Relaxed surfaces of GaPbO2 (R-3m)

Miller indices refer to the conventional cell with roughly a = 3.1 Å, c = 20.4 Å. A slab's termination, or an adsorbate's site, needn't be the most stable one. Unless it was free, the lattice is the bulk crystal's, which may come from another functional.

A (0 1 -1 11) slab (14 Ga, 28 O and 14 Pb atoms), relaxed in r2SCAN:
56
Lattice="6.1872 0 0 1.5468 11.9521 0 0 0 25.1026" pbc="T T F"
Pb 6.434 7.581 6.918
O 4.97 9.008 7.708
O 1.728 8.959 7.774
Ga 2.775 10.512 8.302
O 4.305 11.57 8.28
O 7.428 11.583 8.276
Ga 5.883 10.564 8.365
Pb 4.279 4.949 8.457
Pb 1.279 4.125 8.628
O 6.279 7.009 9.167
O 3.255 6.911 9.29
Ga 1.604 8.286 9.625
Ga 4.665 8.291 9.592
Pb 2.967 1.674 9.93
O 3.112 9.514 9.903
Pb 6.038 1.631 10.007
O 6.178 9.555 9.976
O 1.532 4.917 10.73
O 4.662 4.929 10.699
Ga 6.226 6.207 11.127
Ga 3.136 6.234 11.153
O 1.584 7.446 11.359
O 4.725 7.459 11.392
Pb 3.071 11.333 11.734
Pb 6.156 11.234 11.758
O 3.075 2.815 12.214
O 6.173 2.815 12.212
Ga 4.643 4.085 12.543
Ga 1.544 4.087 12.56
O 3.112 5.357 12.889
O 6.202 5.357 12.891
Pb 1.578 8.89 13.345
Pb 4.664 8.791 13.368
O 1.463 0.713 13.711
O 4.603 0.726 13.744
Ga 3.051 1.938 13.949
Ga 6.148 1.965 13.975
O 1.526 3.243 14.403
O 4.655 3.255 14.373
Pb 6.337 6.541 15.095
O 1.556 10.569 15.127
Pb 3.22 6.498 15.173
O 4.622 10.61 15.199
Ga 3.069 11.834 15.511
Ga 6.13 11.838 15.477
O 2.932 1.261 15.813
O 6.095 1.163 15.935
Pb 4.908 4.047 16.475
Pb 1.908 3.223 16.645
Ga 1.851 9.56 16.738
O 6.494 8.541 16.827
O 3.429 8.554 16.822
Ga 4.959 9.612 16.801
O 6.006 11.166 17.328
O 2.764 11.116 17.395
Pb 5.941 0.591 18.185

A (01-18) slab (7 Ga, 14 O and 7 Pb atoms), relaxed in r2SCAN:
28
Lattice="3.0936 0 0 0 9.8688 0 0 0 25.6986" pbc="T T F"
Pb 1.32 6.312 6.889
O 0.331 8.308 7.341
O 2.815 1.088 7.471
Ga 1.279 0.078 7.678
Pb 3.037 3.438 8.788
O 1.629 6.603 9.081
Ga 0.039 7.98 9.334
O 1.581 9.244 9.446
Pb 1.579 1.456 10.905
O 0.044 4.708 10.861
Ga 1.594 6.016 11.011
O 0.048 7.327 11.14
O 1.59 2.928 12.761
Ga 0.044 4.214 12.836
Pb 0.051 9.149 12.836
O 1.59 5.501 12.91
O 0.048 1.101 14.531
Ga 1.594 2.413 14.66
O 0.044 3.721 14.81
Pb 1.579 6.973 14.766
O 1.581 9.054 16.225
Ga 0.039 0.449 16.337
O 1.629 1.826 16.59
Pb 3.037 4.991 16.883
Ga 1.279 8.35 17.993
O 2.815 7.341 18.2
O 0.331 0.12 18.33
Pb 1.32 2.116 18.782

A (01-15) slab (14 Ga, 28 O and 14 Pb atoms), relaxed in r2SCAN:
56
Lattice="6.1872 0 0 1.5468 8.1418 0 0 0 30.102" pbc="T T F"
Pb 3.291 1.417 7.143
O 4.228 4.683 8.229
O 1.06 4.851 8.322
O 4.927 2.005 8.58
O 1.82 2.229 8.569
Ga 5.799 3.746 8.67
Ga 2.607 3.979 8.787
Pb 7.562 7.841 8.816
Pb 4.49 7.119 9.071
O 6.108 3.369 10.498
O 3.026 3.441 10.557
Ga 1.55 2.092 10.691
Ga 4.593 2.111 10.706
O 3.098 0.805 10.813
O 6.211 0.77 10.793
Pb 6.18 5.837 11.442
Pb 3.043 5.834 11.558
O 1.519 2.003 12.64
O 4.636 2.005 12.643
Ga 3.091 0.737 12.871
Ga 6.178 0.745 12.895
O 6.194 7.569 13.038
O 3.089 7.582 13.061
Pb 4.639 4.205 13.816
Pb 1.525 4.165 13.875
O 3.094 0.628 14.847
O 6.181 0.626 14.864
Ga 3.094 7.468 15.051
Ga 6.187 7.468 15.051
O 4.646 6.168 15.238
O 1.546 6.166 15.255
Pb 3.116 2.629 16.227
Pb 6.189 2.588 16.286
O 3.098 7.353 17.041
O 6.181 7.366 17.064
Ga 4.649 6.048 17.207
Ga 1.549 6.056 17.231
O 3.121 4.791 17.462
O 6.191 4.788 17.459
Pb 1.597 0.959 18.544
Pb 4.648 0.957 18.66
O 1.542 5.988 19.289
O 4.617 6.024 19.309
Ga 3.09 4.701 19.411
Ga 6.235 4.683 19.396
O 1.614 3.352 19.545
O 4.72 3.425 19.604
Pb 1.697 7.816 21.031
Ga 2.034 2.814 21.315
Pb 4.812 7.094 21.286
Ga 5.029 3.047 21.432
O 2.82 4.565 21.533
O 5.901 4.789 21.522
O 3.58 1.943 21.78
O 0.413 2.11 21.873
Pb 1.35 5.376 22.959
